Relaxed structures from a DFT study of Mn substituting for Ni at the coincidence interface of NiAl(110) with O-terminated α-quartz SiO2(0001)

They can include metastable forms and reference structures, such as a clean host or a free molecule. Learned potentials proposed many of the starting structures, and made any amorphous part.

A periodic cell (Al92MnNi91O96Si40, net moment 4 μB), relaxed in r2SCAN with the first 54 atoms held:
320
Lattice="8.5906 0 0 0 20.2483 0 -0.2055 -1.1179 22.9978" pbc="T T T"
Al 0.323 1.729 0.011
Al 5.979 9.548 0.025
Al 0.394 13.598 -0.001
Ni 4.376 11.595 0.145
Ni 4.623 15.631 0.084
Ni 7.573 15.771 0.084
Al 6.074 5.73 0.183
Ni 1.766 19.882 0.2
Ni 4.412 19.917 0.238
Ni 7.407 20.069 0.189
Ni 7.306 3.6 0.286
Ni 2.131 4.267 0.263
Ni 1.568 7.398 0.301
Ni 7.726 11.599 0.334
Ni 4.506 3.777 0.377
Ni 7.671 7.635 0.387
Ni 3.167 9.546 0.438
Ni 1.755 11.624 0.533
O 2.204 10.683 20.132
Si 1.721 12.199 20.113
Si 6.151 -0.818 20.418
Si 1.805 7.101 20.401
Si 5.924 9.851 20.381
Si 6.051 14.707 20.443
Si 1.688 17.089 20.406
Si 5.831 4.633 20.533
Si 1.35 2.234 20.606
O 5.475 0.411 21.19
O 1.165 8.38 21.202
O 6.087 8.532 21.294
O 2.344 15.921 21.348
O 1.01 3.581 21.419
O 5.422 11.062 21.354
O 6.557 13.489 21.383
O 5.229 15.69 21.448
O 6.41 18.176 21.432
O 2.326 6.003 21.451
Al 2.36 9.73 21.535
O 0.728 17.831 21.503
O 6.87 3.853 21.569
O 1.46 12.817 21.64
O 1.416 0.973 21.668
O 4.889 5.296 21.715
Al -0.101 4.444 22.546
Al 3.287 5 22.596
Al 5.874 12.322 22.563
Al 5.809 16.915 22.613
Al 5.644 0.659 22.918
Al 0.334 8.46 22.94
Al 3.006 16.685 22.894
Al 0.069 16.781 22.876
Al 2.833 0.674 22.972
Al 2.891 12.56 22.989
Ni 1.487 14.754 22.977
Ni 4.695 13.732 1.824
Ni 4.66 17.79 1.836
Ni 7.376 17.811 1.773
Ni 7.427 13.737 1.916
Al 3.172 15.747 1.94
Ni 1.736 17.773 1.9
Ni 7.422 1.649 2.008
Al 0.361 3.654 2.035
Al 0.33 15.736 1.968
Al 6.057 15.76 1.974
Al 0.268 19.822 2.047
Ni 1.72 1.558 2.066
Ni 4.568 1.607 2.077
Ni 4.497 5.672 2.066
Ni 7.556 5.652 2.065
Al 6.008 7.648 2.082
Al 3.197 7.733 2.053
Ni 7.483 9.662 2.051
Al 6.046 11.709 2.058
Ni 1.757 13.706 2.097
Al 3.125 19.814 2.123
Al 6.003 19.863 2.062
Al 6.002 3.658 2.204
Ni 1.767 5.7 2.183
Ni 4.72 9.708 2.185
Al 3.267 11.687 2.248
Al 3.117 3.591 2.251
Al 0.373 7.697 2.266
Ni 1.69 9.721 2.31
Al 0.285 11.718 2.317
Al 0.273 17.768 3.918
Al 3.183 17.772 3.939
Al 6.028 13.751 4.029
Ni 1.753 15.744 3.958
Ni 4.615 15.772 3.975
Ni 7.457 15.754 3.993
Al 6.036 17.79 3.961
Al 0.278 1.59 4.094
Al 3.141 1.579 4.138
Al 6.036 1.592 4.113
Ni 7.494 3.618 4.117
Al 0.317 5.64 4.142
Al 6.033 5.631 4.106
Ni 4.607 7.65 4.076
Ni 7.442 7.644 4.102
Al 6.068 9.683 4.146
Al 0.302 13.75 4.11
Al 3.215 13.746 4.08
Ni 1.687 19.811 4.075
Ni 4.598 19.803 4.066
Ni 7.458 19.807 4.069
Ni 1.682 3.609 4.177
Ni 4.591 3.607 4.171
Al 3.163 5.639 4.166
Ni 1.799 7.685 4.172
Al 0.289 9.697 4.213
Al 3.211 9.692 4.194
Ni 1.777 11.714 4.239
Ni 4.67 11.711 4.202
Ni 7.412 11.745 4.207
Ni 1.723 17.796 5.886
Al 0.358 15.75 6.037
Al 3.137 15.757 6.038
Al 6.028 15.775 6.029
Ni 4.563 17.804 5.998
Ni 7.495 17.764 5.978
Ni 4.606 1.606 6.147
Ni 7.491 5.632 6.14
Al 6.03 7.631 6.118
Ni 4.627 13.757 6.138
Ni 7.438 13.764 6.137
Al 0.295 19.809 6.114
Al 3.134 19.824 6.082
Al 6.033 19.812 6.081
Ni 1.68 1.582 6.182
Ni 7.481 1.577 6.185
Al 0.302 3.617 6.216
Al 3.121 3.605 6.17
Al 6.068 3.593 6.179
Ni 4.61 5.593 6.154
Ni 1.712 5.656 6.181
Al 0.309 7.666 6.151
Al 3.199 7.651 6.151
Ni 1.749 9.73 6.242
Ni 4.644 9.667 6.194
Ni 7.449 9.677 6.158
Al 0.264 11.721 6.214
Al 3.239 11.714 6.193
Al 6.051 11.734 6.248
Ni 1.773 13.688 6.185
Ni 4.517 15.813 8.021
Ni 7.553 15.796 8
Al 0.358 17.775 7.959
Al 3.084 17.796 7.964
Al 6.029 17.785 7.955
Al 3.146 1.576 8.111
Ni 4.54 3.588 8.147
Al 3.16 5.624 8.143
Al 6.081 5.595 8.109
Ni 4.625 7.625 8.148
Ni 7.421 7.632 8.112
Ni 1.791 7.661 8.128
Al 0.293 13.799 8.121
Ni 4.545 19.791 8.06
Ni 7.474 19.794 8.136
Al 6.043 1.523 8.166
Al 0.286 1.575 8.244
Al 0.284 5.674 8.235
Al 0.245 9.611 8.183
Al 3.239 9.607 8.186
Al 6.067 9.684 8.153
Al 3.271 13.781 8.198
Al 5.98 13.824 8.229
Ni 1.721 19.833 8.229
Ni 1.722 3.619 8.306
Ni 7.549 3.598 8.277
Ni 4.617 11.7 8.279
Ni 1.785 15.709 8.305
Mn 1.783 11.722 8.386
Ni 7.421 11.752 8.373
Ni 4.564 17.752 9.767
Ni 7.459 17.825 9.791
Ni 6.08 15.827 9.859
Ni 4.554 1.577 10.003
Ni 1.784 5.648 10.03
Ni 4.663 5.686 9.967
Ni 4.705 9.639 10.03
Ni 1.708 9.745 10.025
Ni 1.746 13.608 10.041
Ni 7.485 13.81 9.959
Ni 1.682 17.803 9.96
Ni 1.831 1.58 10.065
Al 5.966 3.59 10.082
Ni 7.388 5.581 10.148
Ni 0.319 7.631 10.056
Ni 7.433 9.581 10.074
Ni 7.388 1.642 10.158
Al 6.081 7.647 10.224
Ni 5.924 19.73 10.172
Al 0.128 -0.402 10.344
Al 0.229 15.862 10.316
Al 3.136 7.677 10.413
Al 3.321 11.597 10.443
Al 0.227 11.754 10.433
Al 3.294 15.815 10.371
Al 3.3 19.739 10.437
Al 3.245 3.659 10.5
Al 0.395 3.588 10.615
Al 6.051 11.71 10.608
O 4.577 12.361 11.669
O 3.185 14.575 11.688
Al 6.017 17.504 11.67
O 7.598 11.37 11.798
O 0.199 15.34 12.024
Al 5.54 0.889 12.091
Al 0.931 8.066 12.203
Al 1.374 18.362 12.181
O 0.322 -0.433 12.315
O 3.633 4.139 12.268
O 0.646 4.2 12.313
Al 5.266 5.397 12.287
O 7.073 5.609 12.302
O 2.761 7.985 12.286
O 2.919 19.211 12.542
O 7.124 1.444 12.622
Si 3.96 13.546 12.682
O 4.617 17.176 12.691
O 7.236 17.37 12.909
O 0.468 9.46 13.104
O 4.473 1.727 13.173
Si 8.353 5.204 13.181
O 4.974 6.853 13.154
Si 8.152 10.758 13.243
Si 8.222 16.178 13.246
Si 8.288 0.658 13.376
Si 4.032 18.437 13.439
Si 4.018 3.183 13.526
Si 3.824 7.852 13.535
O 5.159 14.292 13.496
O 0.628 6.625 13.693
O 2.974 12.745 13.732
O 1.004 17.235 13.682
O 5.249 19.521 13.727
O 0.804 1.695 13.925
O 5.299 4.196 13.948
O 0.423 11.985 13.869
O 4.433 9.287 13.982
O 6.834 10.415 14.081
O 7.591 15.181 14.367
O 7.799 4.608 14.602
O 7.657 -0.151 14.652
O 2.933 3.095 14.714
Si 1.787 12.197 14.722
O 2.983 7.219 14.766
Si 6.114 14.595 14.785
O 3.305 17.943 14.806
Si 5.698 9.663 14.92
Si 6.165 -0.581 15.095
Si 1.83 17.392 15.137
Si 1.732 2.104 15.178
Si 6.324 4.405 15.229
Si 1.455 6.957 15.158
O 2.059 10.778 15.479
O 6.269 8.311 15.61
O 6.261 13.187 15.556
O 1.742 15.916 15.697
O 2.219 0.704 15.821
O 0.935 8.325 15.847
O 5.466 15.69 15.793
O 6.144 18.261 15.848
O 1.54 13.306 15.869
O 5.467 0.558 15.989
O 5.842 5.701 16.044
O 5.255 10.724 16.043
O 6.232 3.082 16.116
O 1.41 5.666 16.109
O 1.153 18.488 16.09
O 0.974 2.987 16.306
Si 1.546 9.675 16.564
Si 6.048 7.162 16.718
Si 5.718 12.138 16.665
Si 1.576 14.67 16.709
Si 5.759 16.971 16.744
Si 1.705 -0.426 16.855
Si 5.675 1.822 16.962
Si 1.239 4.377 17.087
O 4.383 12.686 17.377
O 2.823 9.256 17.453
O 0.357 10.275 17.485
O 0.189 14.8 17.529
O 4.253 2.212 17.626
O 7.385 7.073 17.633
O 4.751 7.484 17.611
O 4.401 17.23 17.594
O 0.454 0.13 17.684
O 6.908 11.938 17.718
O 2.866 14.767 17.671
O 7.049 16.751 17.694
O 2.975 -0.799 17.762
O -0.116 4.645 17.94
O 2.576 4.228 18.02
O 6.752 1.441 18.08
Si 3.863 8.544 18.453
Si 8.048 11.142 18.521
Si 3.838 13.748 18.452
Si 8.139 15.905 18.529
Si 3.869 18.397 18.596
Si 3.6 3.178 18.743
Si 7.953 5.99 18.686
Si 8.037 0.764 18.762
O 0.805 16.756 19.089
O 4.822 9.605 19.196
O 0.372 12.287 19.234
O 5.111 14.423 19.159
O 5.208 19.069 19.156
O 0.656 6.567 19.426
O 0.183 1.96 19.545
O 4.846 3.888 19.505
O 3.055 7.694 19.572
O 7.337 10.21 19.635
O 2.935 13.093 19.591
O 6.746 5.648 19.699
O 7.591 -0.398 19.782
O 2.766 2.326 19.829
O 7.42 15.315 19.836
O 2.963 17.905 19.833

A periodic cell (Al92MnNi91O96Si40, net moment 4.1 μB), relaxed in r2SCAN with the first 54 atoms held:
320
Lattice="8.5906 0 0 0 20.2483 0 -0.2055 -1.1179 22.9978" pbc="T T T"
Al 0.323 1.729 0.011
Al 5.979 9.548 0.025
Al 0.394 13.598 -0.001
Ni 4.376 11.595 0.145
Ni 4.623 15.631 0.084
Ni 7.573 15.771 0.084
Al 6.074 5.73 0.183
Ni 1.766 19.882 0.2
Ni 4.412 19.917 0.238
Ni 7.407 20.069 0.189
Ni 7.306 3.6 0.286
Ni 2.131 4.267 0.263
Ni 1.568 7.398 0.301
Ni 7.726 11.599 0.334
Ni 4.506 3.777 0.377
Ni 7.671 7.635 0.387
Ni 3.167 9.546 0.438
Ni 1.755 11.624 0.533
O 2.204 10.683 20.132
Si 1.721 12.199 20.113
Si 6.151 -0.818 20.418
Si 1.805 7.101 20.401
Si 5.924 9.851 20.381
Si 6.051 14.707 20.443
Si 1.688 17.089 20.406
Si 5.831 4.633 20.533
Si 1.35 2.234 20.606
O 5.475 0.411 21.19
O 1.165 8.38 21.202
O 6.087 8.532 21.294
O 2.344 15.921 21.348
O 1.01 3.581 21.419
O 5.422 11.062 21.354
O 6.557 13.489 21.383
O 5.229 15.69 21.448
O 6.41 18.176 21.432
O 2.326 6.003 21.451
Al 2.36 9.73 21.535
O 0.728 17.831 21.503
O 6.87 3.853 21.569
O 1.46 12.817 21.64
O 1.416 0.973 21.668
O 4.889 5.296 21.715
Al -0.101 4.444 22.546
Al 3.287 5 22.596
Al 5.874 12.322 22.563
Al 5.809 16.915 22.613
Al 5.644 0.659 22.918
Al 0.334 8.46 22.94
Al 3.006 16.685 22.894
Al 0.069 16.781 22.876
Al 2.833 0.674 22.972
Al 2.891 12.56 22.989
Ni 1.487 14.754 22.977
Ni 4.699 13.733 1.825
Ni 4.661 17.79 1.836
Ni 7.372 17.818 1.766
Ni 7.425 13.737 1.921
Al 3.174 15.747 1.941
Ni 1.735 17.769 1.905
Ni 7.422 1.648 2.008
Al 0.362 3.653 2.037
Al 3.2 7.732 2.049
Ni 7.481 9.662 2.05
Al 0.324 15.737 1.97
Al 6.06 15.762 1.978
Al 0.268 19.822 2.046
Ni 1.719 1.557 2.067
Ni 4.568 1.608 2.078
Ni 7.556 5.649 2.063
Ni 4.497 5.671 2.067
Al 6.01 7.646 2.083
Al 6.046 11.71 2.06
Ni 1.753 13.709 2.093
Al 3.125 19.814 2.123
Al 6.001 19.863 2.061
Al 6.002 3.659 2.204
Ni 1.767 5.7 2.183
Ni 4.726 9.707 2.178
Al 3.267 11.687 2.238
Al 3.116 3.59 2.252
Al 0.368 7.692 2.265
Ni 1.681 9.716 2.297
Al 0.283 11.719 2.313
Al 0.264 17.767 3.917
Al 3.187 17.772 3.94
Al 6.031 13.748 4.048
Ni 1.749 15.747 3.954
Ni 7.451 15.745 4.012
Ni 4.623 15.773 3.981
Al 6.038 17.788 3.963
Al 0.278 1.591 4.095
Al 3.14 1.579 4.139
Al 6.036 1.594 4.113
Ni 7.493 3.619 4.119
Al 0.315 5.64 4.144
Al 6.035 5.633 4.109
Ni 4.605 7.647 4.073
Ni 7.442 7.654 4.11
Al 6.065 9.684 4.148
Al 0.289 13.749 4.109
Al 3.222 13.749 4.062
Ni 1.685 19.808 4.074
Ni 4.601 19.804 4.067
Ni 7.455 19.809 4.064
Ni 1.681 3.609 4.183
Ni 4.592 3.607 4.172
Al 3.163 5.636 4.166
Ni 1.8 7.676 4.16
Al 0.288 9.697 4.205
Al 3.209 9.689 4.17
Ni 1.782 11.715 4.222
Ni 4.653 11.712 4.192
Ni 7.419 11.74 4.2
Ni 1.717 17.8 5.878
Al 0.353 15.75 6.039
Al 3.136 15.769 6.027
Ni 4.572 17.805 6.002
Ni 7.488 17.758 5.985
Ni 4.607 1.608 6.148
Ni 7.491 5.642 6.148
Al 3.194 7.646 6.148
Al 6.025 7.636 6.115
Al 0.316 7.668 6.145
Ni 1.785 13.724 6.113
Ni 4.597 13.754 6.145
Al 6.029 15.763 6.052
Al 0.29 19.811 6.112
Al 3.134 19.829 6.08
Al 6.035 19.811 6.083
Ni 1.677 1.584 6.186
Ni 7.479 1.579 6.185
Al 0.299 3.621 6.22
Al 3.122 3.605 6.172
Al 6.069 3.598 6.182
Ni 4.608 5.595 6.156
Ni 1.711 5.651 6.183
Ni 1.771 9.701 6.189
Ni 4.603 9.666 6.178
Ni 7.465 9.705 6.171
Al 0.315 11.723 6.211
Al 3.201 11.716 6.215
Al 6.024 11.734 6.193
Ni 7.454 13.733 6.205
Ni 4.458 15.821 8.029
Ni 7.601 15.773 8.032
Al 0.359 17.783 7.954
Al 3.076 17.823 7.954
Al 6.03 17.765 7.972
Al 3.148 1.581 8.113
Ni 4.543 3.595 8.147
Al 3.159 5.623 8.146
Al 6.079 5.614 8.112
Ni 7.441 7.638 8.095
Ni 1.802 7.668 8.136
Al 6.024 9.613 8.104
Al 0.421 13.787 8.13
Ni 4.55 19.794 8.058
Ni 7.47 19.794 8.135
Ni 1.714 -0.4 8.226
Al 6.044 1.529 8.168
Al 0.278 1.584 8.248
Al 0.287 5.681 8.242
Ni 4.591 7.637 8.152
Al 0.327 9.634 8.153
Al 3.192 9.684 8.197
Ni 4.648 11.717 8.247
Al 3.202 13.729 8.191
Al 5.904 13.913 8.248
Ni 1.721 3.626 8.313
Ni 7.545 3.609 8.281
Ni 1.768 11.726 8.269
Ni 1.796 15.737 8.297
Mn 7.354 11.785 8.443
Ni 6.073 15.856 9.835
Ni 4.539 17.759 9.768
Ni 7.48 17.839 9.796
Ni 7.515 13.749 9.913
Ni 4.559 1.587 10.004
Ni 1.789 5.672 10.036
Ni 4.662 5.709 9.97
Ni 4.721 9.671 10.013
Ni 7.456 9.65 9.991
Ni 1.684 17.819 9.958
Ni 1.828 1.594 10.064
Al 5.964 3.608 10.083
Ni 7.383 5.603 10.149
Ni 0.3 7.653 10.059
Ni 1.688 9.72 10.055
Ni 1.793 13.645 10.112
Ni 7.38 1.653 10.167
Al 6.101 7.679 10.216
Ni 5.92 19.729 10.171
Al 0.134 -0.384 10.345
Al 3.268 11.622 10.346
Al 0.239 15.869 10.303
Al 3.295 -0.493 10.431
Al 3.151 7.709 10.42
Al 3.292 15.808 10.364
Al 3.245 3.672 10.497
Al 0.338 11.729 10.492
Al 0.391 3.604 10.609
Al 6.079 11.673 10.773
O 4.564 12.345 11.671
O 3.152 14.541 11.672
Al 6.015 17.522 11.661
O 7.635 11.455 11.886
O 0.169 15.335 12.004
Al 5.534 0.884 12.094
Al 0.937 8.123 12.198
Al 1.368 18.366 12.181
O 0.319 -0.427 12.316
O 3.63 4.143 12.266
O 0.647 4.22 12.303
Al 5.265 5.406 12.29
O 7.071 5.619 12.301
O 2.764 7.993 12.294
O 7.12 1.447 12.614
O 2.91 19.21 12.552
Si 3.941 13.523 12.681
O 4.617 17.178 12.682
O 7.235 17.381 12.901
O 0.481 9.489 13.143
O 4.47 1.729 13.173
Si 8.353 5.219 13.179
O 4.97 6.856 13.165
Si 8.208 16.177 13.233
Si 8.161 10.783 13.304
Si 8.283 0.664 13.375
Si 4.027 18.433 13.437
Si 4.015 3.186 13.523
Si 3.82 7.854 13.546
O 5.137 14.293 13.483
O 0.622 6.634 13.699
O 2.969 12.739 13.75
O 1 17.221 13.675
O 5.242 19.521 13.727
O 0.797 1.703 13.924
O 5.297 4.198 13.944
O 4.428 9.29 13.994
O 0.415 11.995 13.973
O 6.828 10.41 14.105
O 7.572 15.18 14.349
O 7.649 -0.144 14.65
O 7.798 4.607 14.595
O 2.93 3.097 14.711
O 2.978 7.221 14.774
Si 1.808 12.193 14.77
Si 6.097 14.592 14.771
O 3.305 17.928 14.802
Si 5.69 9.66 14.939
Si 6.162 -0.584 15.094
Si 1.825 17.384 15.131
Si 1.729 2.106 15.176
Si 6.326 4.4 15.224
Si 1.448 6.96 15.161
O 2.094 10.769 15.508
O 6.245 13.181 15.54
O 6.258 8.304 15.621
O 1.737 15.912 15.7
O 2.216 0.704 15.815
O 5.456 15.686 15.788
O 6.147 18.253 15.837
O 0.93 8.325 15.856
O 1.589 13.3 15.923
O 5.463 0.547 15.997
O 5.843 5.689 16.049
O 6.234 3.07 16.102
O 1.404 5.667 16.112
O 5.247 10.72 16.063
O 1.151 18.488 16.078
O 0.974 2.987 16.307
Si 1.549 9.668 16.578
Si 6.046 7.15 16.725
Si 5.712 12.143 16.664
Si 1.587 14.68 16.732
Si 5.756 16.967 16.737
Si 1.702 -0.427 16.849
Si 5.675 1.819 16.96
Si 1.239 4.378 17.088
O 4.379 12.703 17.371
O 2.817 9.235 17.471
O 0.357 10.281 17.487
O 0.192 14.801 17.539
O 4.254 2.214 17.624
O 7.386 7.066 17.633
O 4.752 7.468 17.624
O 4.402 17.235 17.588
O 0.449 0.127 17.677
O 6.908 11.951 17.715
O 2.871 14.8 17.699
O 7.045 16.745 17.689
O 2.969 -0.801 17.76
O -0.114 4.64 17.946
O 2.578 4.229 18.02
O 6.752 1.444 18.08
Si 3.868 8.533 18.462
Si 8.046 11.149 18.519
Si 3.838 13.757 18.456
Si 8.136 15.909 18.532
Si 3.868 18.398 18.593
Si 3.601 3.179 18.742
Si 7.956 5.986 18.688
Si 8.037 0.763 18.759
O 0.8 16.764 19.09
O 4.825 9.603 19.195
O 0.371 12.29 19.236
O 5.116 14.422 19.16
O 5.205 19.071 19.156
O 0.66 6.57 19.421
O 0.186 1.957 19.542
O 4.848 3.889 19.503
O 3.066 7.69 19.588
O 7.334 10.216 19.633
O 2.936 13.091 19.59
O 6.75 5.649 19.704
O 7.59 -0.399 19.779
O 2.767 2.328 19.83
O 7.419 15.321 19.841
O 2.964 17.902 19.831

A periodic cell (Al92MnNi91O96Si40, net moment 3.8 μB), relaxed in r2SCAN with the first 54 atoms held:
320
Lattice="8.5906 0 0 0 20.2483 0 -0.2055 -1.1179 22.9978" pbc="T T T"
Al 0.323 1.729 0.011
Al 5.979 9.548 0.025
Al 0.394 13.598 -0.001
Ni 4.376 11.595 0.145
Ni 4.623 15.631 0.084
Ni 7.573 15.771 0.084
Al 6.074 5.73 0.183
Ni 1.766 19.882 0.2
Ni 4.412 19.917 0.238
Ni 7.407 20.069 0.189
Ni 7.306 3.6 0.286
Ni 2.131 4.267 0.263
Ni 1.568 7.398 0.301
Ni 7.726 11.599 0.334
Ni 4.506 3.777 0.377
Ni 7.671 7.635 0.387
Ni 3.167 9.546 0.438
Ni 1.755 11.624 0.533
O 2.204 10.683 20.132
Si 1.721 12.199 20.113
Si 6.151 -0.818 20.418
Si 1.805 7.101 20.401
Si 5.924 9.851 20.381
Si 6.051 14.707 20.443
Si 1.688 17.089 20.406
Si 5.831 4.633 20.533
Si 1.35 2.234 20.606
O 5.475 0.411 21.19
O 1.165 8.38 21.202
O 6.087 8.532 21.294
O 2.344 15.921 21.348
O 1.01 3.581 21.419
O 5.422 11.062 21.354
O 6.557 13.489 21.383
O 5.229 15.69 21.448
O 6.41 18.176 21.432
O 2.326 6.003 21.451
Al 2.36 9.73 21.535
O 0.728 17.831 21.503
O 6.87 3.853 21.569
O 1.46 12.817 21.64
O 1.416 0.973 21.668
O 4.889 5.296 21.715
Al -0.101 4.444 22.546
Al 3.287 5 22.596
Al 5.874 12.322 22.563
Al 5.809 16.915 22.613
Al 5.644 0.659 22.918
Al 0.334 8.46 22.94
Al 3.006 16.685 22.894
Al 0.069 16.781 22.876
Al 2.833 0.674 22.972
Al 2.891 12.56 22.989
Ni 1.487 14.754 22.977
Ni 4.698 13.736 1.825
Ni 4.661 17.796 1.838
Ni 7.376 17.818 1.773
Ni 7.425 13.743 1.916
Al 3.175 15.75 1.942
Ni 1.738 17.773 1.903
Ni 7.425 1.652 2.007
Al 0.362 3.658 2.037
Al 0.328 15.741 1.968
Al 6.058 15.766 1.976
Al 0.271 19.827 2.046
Ni 1.722 1.565 2.065
Ni 4.569 1.614 2.075
Ni 4.499 5.676 2.064
Ni 7.559 5.655 2.064
Al 3.2 7.739 2.052
Al 6.01 7.652 2.08
Ni 7.481 9.666 2.054
Al 6.048 11.716 2.064
Ni 1.757 13.711 2.095
Al 3.125 19.82 2.123
Al 6.003 19.868 2.061
Al 6.006 3.665 2.204
Ni 1.768 5.706 2.182
Ni 4.724 9.713 2.188
Al 3.269 11.694 2.246
Al 3.118 3.599 2.253
Al 0.372 7.704 2.265
Ni 1.69 9.726 2.31
Al 0.282 11.725 2.316
Al 0.275 17.779 3.921
Al 3.186 17.781 3.943
Al 6.033 13.761 4.044
Ni 1.753 15.757 3.955
Ni 4.622 15.783 3.981
Ni 7.456 15.764 4
Al 6.039 17.799 3.963
Al 0.284 1.603 4.09
Al 3.145 1.592 4.138
Al 6.04 1.603 4.108
Ni 7.496 3.628 4.126
Al 6.038 5.645 4.107
Al 0.317 5.655 4.142
Ni 4.616 7.665 4.074
Ni 7.441 7.659 4.104
Al 0.295 13.761 4.106
Al 3.22 13.757 4.075
Ni 1.691 19.821 4.077
Ni 4.601 19.812 4.064
Ni 7.461 19.819 4.065
Ni 1.683 3.626 4.182
Ni 4.599 3.619 4.169
Al 3.172 5.653 4.156
Ni 1.8 7.694 4.163
Al 0.282 9.71 4.211
Al 3.216 9.707 4.192
Al 6.071 9.699 4.158
Ni 1.773 11.725 4.23
Ni 4.667 11.727 4.205
Ni 7.421 11.755 4.217
Ni 1.727 17.814 5.893
Al 0.357 15.765 6.04
Al 3.14 15.773 6.034
Al 6.034 15.776 6.045
Ni 4.573 17.812 6.001
Ni 7.492 17.776 5.981
Ni 4.622 1.627 6.137
Ni 4.612 5.618 6.144
Ni 7.49 5.665 6.136
Al 3.207 7.681 6.137
Al 6.035 7.668 6.131
Ni 1.768 13.733 6.14
Al 0.298 19.824 6.113
Al 3.143 19.841 6.082
Al 6.037 19.823 6.081
Ni 1.679 1.605 6.179
Ni 7.486 1.59 6.169
Al 0.301 3.643 6.226
Al 3.131 3.628 6.167
Al 6.08 3.619 6.193
Ni 1.736 5.687 6.158
Al 0.308 7.701 6.155
Ni 1.739 9.731 6.2
Ni 4.643 9.704 6.207
Ni 7.461 9.715 6.188
Al 0.296 11.74 6.234
Al 3.207 11.735 6.205
Al 6.049 11.759 6.237
Ni 4.612 13.763 6.153
Ni 7.463 13.768 6.166
Ni 4.492 15.812 8.028
Ni 7.589 15.781 8.022
Al 0.357 17.793 7.957
Al 3.086 17.813 7.964
Al 6.04 17.78 7.962
Al 3.161 1.596 8.088
Al 6.051 1.556 8.148
Al 6.086 5.639 8.098
Ni 1.816 7.709 8.108
Ni 4.596 7.669 8.14
Ni 7.42 7.7 8.142
Al 0.361 13.754 8.144
Ni 4.559 19.802 8.062
Ni 7.474 19.815 8.136
Ni 1.73 -0.4 8.22
Al 0.293 1.596 8.24
Ni 4.537 3.622 8.152
Al 0.326 5.733 8.167
Al 3.173 5.655 8.158
Al 0.295 9.707 8.207
Al 3.182 9.709 8.158
Al 6.06 9.729 8.181
Ni 1.788 11.757 8.243
Al 3.214 13.752 8.193
Al 5.965 13.85 8.234
Ni 1.735 3.636 8.295
Ni 4.625 11.732 8.254
Ni 7.406 11.791 8.334
Ni 1.779 15.729 8.287
Ni 7.603 3.67 8.357
Ni 6.082 15.846 9.847
Ni 4.565 17.761 9.762
Ni 7.476 17.839 9.796
Ni 7.497 13.819 9.944
Ni 4.555 1.566 9.99
Ni 1.746 5.614 10.025
Ni 4.719 5.707 9.98
Ni 0.363 7.664 10.037
Ni 4.602 9.709 10.007
Ni 1.76 9.758 10.049
Ni 1.676 17.823 9.959
Ni 1.878 1.539 10.053
Ni 7.379 1.644 10.138
Al 5.947 3.569 10.08
Ni 7.458 9.627 10.11
Ni 1.78 13.685 10.097
Al 5.963 7.782 10.202
Ni 5.933 19.734 10.178
Al 3.245 11.683 10.339
Al 0.305 11.775 10.317
Al 0.239 15.874 10.319
Al 0.13 -0.378 10.353
Mn 7.542 5.732 10.397
Al 3.107 7.677 10.407
Al 3.29 15.831 10.356
Al 3.26 3.664 10.494
Al 6.03 11.771 10.537
Al 3.31 19.725 10.464
Al 0.493 3.438 10.659
O 4.569 12.378 11.617
O 7.633 11.251 11.67
O 3.153 14.564 11.661
Al 6.008 17.515 11.664
O 0.189 15.347 12.024
Al 5.551 0.905 12.081
Al 0.932 8 12.205
Al 1.359 18.368 12.186
O 0.314 -0.425 12.33
O 3.634 4.139 12.281
O 0.616 4.164 12.331
Al 5.242 5.371 12.313
O 2.753 7.928 12.301
O 7.076 5.593 12.39
O 2.918 19.201 12.54
O 7.106 1.451 12.684
Si 3.944 13.531 12.652
O 4.612 17.167 12.687
O 7.228 17.382 12.903
O 0.453 9.391 13.098
O 4.445 1.708 13.155
O 4.97 6.825 13.185
Si 8.15 10.704 13.163
Si 8.205 16.184 13.243
Si 8.366 5.155 13.254
Si 8.277 0.65 13.405
Si 4.027 18.425 13.443
Si 4.01 3.163 13.531
Si 3.817 7.824 13.549
O 5.129 14.288 13.48
O 0.637 6.572 13.733
O 2.959 12.724 13.697
O 0.989 17.236 13.683
O 5.241 19.503 13.743
O 0.413 11.941 13.788
O 0.793 1.688 13.954
O 5.301 4.163 13.962
O 4.421 9.266 13.978
O 6.81 10.4 13.99
O 7.563 15.184 14.353
O 7.657 -0.178 14.675
O 2.928 3.082 14.722
O 7.803 4.554 14.658
Si 1.758 12.175 14.67
O 2.987 7.201 14.792
Si 6.087 14.595 14.767
O 3.295 17.926 14.805
Si 5.708 9.653 14.881
Si 6.158 -0.595 15.106
Si 1.819 17.378 15.137
Si 1.733 2.088 15.198
Si 1.463 6.938 15.19
Si 6.309 4.387 15.255
O 2.031 10.768 15.451
O 6.243 13.19 15.543
O 6.29 8.31 15.588
O 1.723 15.9 15.687
O 2.225 0.685 15.826
O 1.495 13.292 15.81
O 5.441 15.688 15.78
O 0.936 8.309 15.862
O 6.131 18.253 15.869
O 5.46 0.553 15.99
O 5.835 5.705 16.034
O 5.284 10.718 16.008
O 1.417 5.649 16.142
O 1.15 18.472 16.099
O 6.204 3.081 16.16
O 0.986 2.967 16.336
Si 1.547 9.671 16.557
Si 5.729 12.127 16.65
Si 6.056 7.168 16.704
Si 1.569 14.638 16.682
Si 5.754 16.951 16.748
Si 1.71 -0.444 16.86
Si 5.664 1.8 16.982
Si 1.242 4.36 17.116
O 2.836 9.269 17.436
O 4.399 12.642 17.395
O 0.368 10.266 17.492
O 0.203 14.772 17.537
O 4.242 2.179 17.65
O 7.391 7.061 17.62
O 4.763 7.5 17.599
O 2.879 14.718 17.618
O 4.407 17.203 17.617
O 0.464 0.115 17.695
O 6.93 11.934 17.691
O 7.058 16.717 17.676
O 2.986 -0.819 17.757
O 2.581 4.216 18.045
O -0.117 4.632 17.961
O 6.752 1.417 18.085
Si 3.864 8.549 18.445
Si 3.845 13.727 18.443
Si 8.054 11.139 18.516
Si 8.149 15.885 18.525
Si 3.875 18.384 18.601
Si 7.951 5.987 18.689
Si 8.044 0.753 18.767
Si 3.605 3.163 18.759
O 0.811 16.745 19.086
O 4.818 9.605 19.2
O 0.371 12.284 19.235
O 5.109 14.418 19.157
O 5.214 19.065 19.153
O 0.65 6.567 19.431
O 0.189 1.959 19.538
O 4.856 3.876 19.506
O 3.047 7.69 19.553
O 7.331 10.212 19.628
O 2.929 13.099 19.587
O 6.737 5.655 19.698
O 7.597 -0.402 19.792
O 7.421 15.31 19.834
O 2.964 17.908 19.84
O 2.775 2.317 19.85
